Relaxed structures from a DFT study of these cases:
- the Mn-N pair (Mn on Cu's site and interstitial N) in Cu (Fm-3m); 108-site supercell
- Mn on Cu's site in Cu (Fm-3m); 108-site supercell
- interstitial N in Cu (Fm-3m); 108-site supercell

They can include metastable forms, forms that only their symmetry keeps from distorting, and reference structures, such as a clean host or a free molecule. Many lattices were held, and may come from another functional. Learned potentials proposed many of the starting structures, and made any amorphous part.

A supercell with Mn in place of Cu and interstitial N (107 Cu, 1 Mn and 1 N atoms, net moment 3.9 μB), relaxed in r2SCAN:
109
Lattice="0 0 10.7158 10.7158 0 0 0 10.7158 0" pbc="T T T"
Cu 1.786 0 1.783
Cu 5.212 0 1.807
N 7.144 0 1.753
Cu 9.075 0 1.807
Cu 0.031 1.812 1.789
Cu 3.541 1.812 1.789
Cu 7.144 1.932 1.807
Cu 1.786 3.585 1.786
Cu 5.332 3.603 1.789
Cu 8.956 3.603 1.789
Cu 0.013 5.358 1.786
Cu 3.559 5.358 1.786
Cu 7.144 5.358 1.783
Cu 1.786 7.131 1.786
Cu 5.332 7.113 1.789
Cu 8.956 7.113 1.789
Cu 7.144 8.784 1.807
Cu 0.031 8.904 1.789
Cu 3.541 8.904 1.789
Cu 0.03 0 3.596
Cu 3.542 0 3.596
Cu 1.786 1.801 3.588
Cu 5.328 1.816 3.602
Cu 8.96 1.816 3.602
Cu 0.012 3.584 3.58
Cu 3.56 3.584 3.58
Cu 7.144 3.602 3.596
Cu 1.786 5.358 3.577
Cu 5.343 5.358 3.588
Cu 8.944 5.358 3.588
Cu 0.012 7.132 3.58
Cu 3.56 7.132 3.58
Cu 7.144 7.114 3.596
Cu 1.786 8.915 3.588
Cu 5.328 8.9 3.602
Cu 8.96 8.9 3.602
Cu 7.144 0 3.69
Cu 1.786 0 5.365
Cu 5.339 0 5.378
Cu 8.949 0 5.378
Cu 0.011 1.795 5.369
Cu 3.561 1.795 5.369
Cu 7.144 1.805 5.378
Cu 1.786 3.581 5.363
Cu 5.349 3.582 5.369
Cu 8.939 3.582 5.369
Cu 0.009 5.358 5.363
Cu 3.563 5.358 5.363
Cu 7.144 5.358 5.365
Cu 1.786 7.135 5.363
Cu 5.349 7.133 5.369
Cu 8.939 7.133 5.369
Cu 0.011 8.921 5.369
Cu 3.561 8.921 5.369
Cu 7.144 8.911 5.378
Cu 0.019 0 7.133
Cu 3.553 0 7.133
Cu 1.786 1.794 7.139
Cu 5.344 1.8 7.141
Cu 8.944 1.8 7.141
Cu 0.009 3.58 7.14
Cu 3.563 3.58 7.14
Cu 7.144 3.591 7.133
Cu 1.786 5.358 7.139
Cu 5.35 5.358 7.139
Cu 8.938 5.358 7.139
Cu 0.009 7.135 7.14
Cu 3.563 7.135 7.14
Cu 7.144 7.125 7.133
Cu 1.786 8.921 7.139
Cu 5.344 8.916 7.141
Cu 8.944 8.916 7.141
Cu 7.144 0 7.154
Cu 1.786 0 8.917
Cu 5.318 0 8.894
Cu 8.97 0 8.894
Cu 0.017 1.797 8.913
Cu 3.555 1.797 8.913
Cu 7.144 1.826 8.894
Cu 1.786 3.581 8.917
Cu 5.346 3.589 8.913
Cu 8.941 3.589 8.913
Cu 0.009 5.358 8.917
Cu 3.563 5.358 8.917
Cu 7.144 5.358 8.917
Cu 1.786 7.135 8.917
Cu 5.346 7.127 8.913
Cu 8.941 7.127 8.913
Cu 0.017 8.918 8.913
Cu 3.555 8.918 8.913
Cu 7.144 8.89 8.894
Mn 7.144 0 10.62
Cu 0.02 0 10.695
Cu 3.552 0 10.695
Cu 1.786 1.798 10.701
Cu 5.315 1.829 10.687
Cu 8.973 1.829 10.687
Cu 0.018 3.589 10.706
Cu 3.554 3.589 10.706
Cu 7.144 3.592 10.695
Cu 1.786 5.358 10.705
Cu 5.346 5.358 10.701
Cu 8.941 5.358 10.701
Cu 0.018 7.126 10.706
Cu 3.554 7.126 10.706
Cu 7.144 7.124 10.695
Cu 1.786 8.918 10.701
Cu 5.315 8.887 10.687
Cu 8.973 8.887 10.687

A supercell with Mn in place of Cu and interstitial N (107 Cu, 1 Mn and 1 N atoms, net moment 4.6 μB), relaxed in r2SCAN:
109
Lattice="0 0 10.7158 10.7158 0 0 0 10.7158 0" pbc="T T T"
Cu 1.808 0.021 1.785
Cu 5.313 0.018 1.811
Cu 8.967 0.145 1.824
Cu 0.033 1.825 1.79
Cu 3.566 1.801 1.79
Cu 7.126 1.831 1.811
Cu 1.797 3.578 1.788
Cu 5.343 3.578 1.79
Cu 8.935 3.582 1.791
Cu 0.021 5.336 1.788
Cu 3.566 5.347 1.788
Cu 7.123 5.335 1.785
Cu 8.932 7.021 1.788
Cu 1.807 7.122 1.788
Cu 5.319 7.111 1.79
Cu 0.123 8.927 1.788
Cu 3.562 8.925 1.791
Cu 6.999 8.892 1.824
N 8.913 8.946 1.769
Cu 0.036 0.028 3.608
Cu 3.56 0.015 3.595
Cu 7.117 0.027 3.596
Cu 1.797 1.802 3.583
Cu 5.343 1.801 3.586
Cu 8.934 1.825 3.605
Cu 0.017 3.579 3.589
Cu 3.569 3.575 3.581
Cu 7.128 3.584 3.595
Cu 1.795 5.349 3.581
Cu 5.342 5.347 3.583
Cu 8.931 5.336 3.593
Cu 0.026 7.118 3.598
Cu 3.565 7.127 3.589
Cu 7.116 7.108 3.608
Cu 1.807 8.928 3.593
Cu 5.319 8.925 3.605
Cu 8.932 8.927 3.695
Cu 1.796 0.009 5.368
Cu 5.347 0.009 5.37
Cu 8.929 0.021 5.38
Cu 0.011 1.802 5.369
Cu 3.57 1.797 5.367
Cu 7.135 1.797 5.37
Cu 1.794 3.575 5.366
Cu 5.347 3.574 5.367
Cu 8.932 3.578 5.369
Cu 0.009 5.349 5.367
Cu 3.569 5.35 5.366
Cu 7.134 5.348 5.368
Cu 1.795 7.135 5.367
Cu 5.342 7.133 5.369
Cu 8.931 7.122 5.379
Cu 0.021 8.928 5.379
Cu 3.566 8.928 5.369
Cu 7.123 8.93 5.38
Cu 0.023 0.015 7.132
Cu 3.563 0.006 7.135
Cu 7.132 0.012 7.148
Cu 1.795 1.797 7.142
Cu 5.347 1.797 7.141
Cu 8.934 1.801 7.137
Cu 0.009 3.575 7.141
Cu 3.57 3.573 7.142
Cu 7.137 3.581 7.135
Cu 1.794 5.35 7.141
Cu 5.347 5.349 7.142
Cu 8.932 5.347 7.138
Cu 0.017 7.127 7.137
Cu 3.569 7.135 7.141
Cu 7.128 7.12 7.132
Cu 1.797 8.928 7.138
Cu 5.343 8.926 7.137
Cu 8.935 8.925 7.134
Cu 1.798 0.009 8.919
Cu 5.329 0.004 8.901
Cu 8.955 0.018 8.885
Cu 0.014 1.801 8.915
Cu 3.569 1.797 8.919
Cu 7.14 1.815 8.901
Cu 1.795 3.574 8.919
Cu 5.347 3.575 8.919
Cu 8.934 3.578 8.915
Cu 0.011 5.347 8.914
Cu 3.57 5.349 8.919
Cu 7.135 5.346 8.919
Cu 1.797 7.133 8.914
Cu 5.343 7.13 8.915
Cu 8.934 7.111 8.891
Cu 0.033 8.925 8.891
Cu 3.566 8.926 8.915
Cu 7.126 8.905 8.885
Cu 8.967 8.892 10.571
Cu 0.024 0.027 10.689
Cu 3.576 0.012 10.704
Mn 7.126 0.018 10.698
Cu 1.798 1.797 10.707
Cu 5.329 1.815 10.711
Cu 8.955 1.831 10.698
Cu 0.023 3.584 10.7
Cu 3.563 3.581 10.709
Cu 7.132 3.567 10.704
Cu 1.796 5.348 10.706
Cu 5.347 5.346 10.707
Cu 8.929 5.335 10.695
Cu 0.036 7.108 10.688
Cu 3.56 7.12 10.7
Cu 7.117 7.12 10.689
Cu 1.808 8.93 10.695
Cu 5.313 8.905 10.698

A supercell with Mn in place of Cu and interstitial N (107 Cu, 1 Mn and 1 N atoms, net moment 4.4 μB), relaxed in r2SCAN:
109
Lattice="0 0 10.7158 10.7158 0 0 0 10.7158 0" pbc="T T T"
Mn 7.169 0 0.021
Cu 10.686 0 0.025
Cu 1.76 1.811 0.027
Cu 5.363 1.835 0.027
Cu 8.953 1.822 0.016
Cu 0 3.593 0.009
Cu 3.563 3.605 0.021
Cu 7.154 3.58 0.007
Cu 1.773 5.358 0.014
Cu 5.371 5.358 0.014
Cu 8.93 5.358 0.007
Cu 0 7.123 0.009
Cu 3.563 7.111 0.021
Cu 7.154 7.136 0.007
Cu 1.76 8.905 0.027
Cu 5.363 8.881 0.027
Cu 8.953 8.893 0.016
Cu 3.583 0 0.123
Cu 1.768 0 1.81
Cu 5.358 0 1.833
Cu 8.955 0 1.823
Cu 3.567 1.809 1.815
Cu 7.154 1.817 1.817
Cu 10.714 1.799 1.803
Cu 1.779 3.585 1.799
Cu 5.36 3.59 1.802
Cu 8.935 3.587 1.799
Cu 3.568 5.358 1.799
Cu 7.152 5.358 1.794
Cu 10.711 5.358 1.798
Cu 1.779 7.131 1.799
Cu 5.36 7.125 1.802
Cu 8.935 7.128 1.799
Cu 3.567 8.907 1.815
Cu 7.154 8.899 1.817
Cu 10.714 8.917 1.803
Cu 0.003 0 3.584
Cu 3.563 0 3.584
Cu 7.155 0 3.567
Cu 1.774 1.802 3.576
Cu 5.367 1.806 3.578
Cu 8.935 1.798 3.578
Cu 3.568 3.584 3.575
Cu 7.151 3.591 3.581
Cu 10.712 3.583 3.576
Cu 1.779 5.358 3.575
Cu 5.359 5.358 3.576
Cu 8.934 5.358 3.576
Cu 3.568 7.131 3.575
Cu 7.151 7.125 3.581
Cu 10.712 7.133 3.576
Cu 1.774 8.914 3.576
Cu 5.367 8.91 3.578
Cu 8.935 8.918 3.578
Cu 1.768 0 5.337
Cu 5.38 0 5.33
Cu 8.929 0 5.343
Cu 3.569 1.809 5.333
Cu 7.154 1.795 5.345
Cu 10.709 1.797 5.348
Cu 5.361 3.586 5.347
Cu 3.568 5.358 5.348
Cu 5.361 7.13 5.347
Cu 3.569 8.907 5.333
Cu 7.154 8.92 5.345
Cu 10.709 8.919 5.348
Cu 1.778 3.583 5.35
Cu 8.933 3.583 5.35
Cu 7.151 5.358 5.351
Cu 10.71 5.358 5.352
Cu 1.778 7.132 5.35
Cu 8.933 7.132 5.35
Cu 3.573 0 7.011
Cu 7.173 0 7.121
Cu 10.697 0 7.11
Cu 1.76 1.813 7.117
Cu 5.381 1.818 7.109
Cu 8.934 1.805 7.122
Cu 3.569 3.598 7.122
Cu 7.153 3.591 7.127
Cu 10.708 3.585 7.134
Cu 1.772 5.358 7.129
Cu 5.368 5.358 7.127
Cu 8.932 5.358 7.135
Cu 3.569 7.118 7.122
Cu 7.153 7.125 7.127
Cu 10.708 7.131 7.134
Cu 1.76 8.903 7.117
Cu 5.381 8.898 7.109
Cu 8.934 8.911 7.122
Cu 1.644 0 8.93
N 3.551 0 8.923
Cu 5.467 0 8.893
Cu 8.959 0 8.907
Cu 7.168 1.823 8.909
Cu 10.694 1.815 8.926
Cu 3.568 1.917 8.929
Cu 1.765 3.599 8.928
Cu 5.374 3.602 8.925
Cu 8.932 3.588 8.926
Cu 3.569 5.358 8.927
Cu 7.153 5.358 8.929
Cu 10.707 5.358 8.928
Cu 1.765 7.117 8.928
Cu 5.374 7.114 8.925
Cu 8.932 7.127 8.926
Cu 3.568 8.799 8.929
Cu 7.168 8.893 8.909
Cu 10.694 8.901 8.926
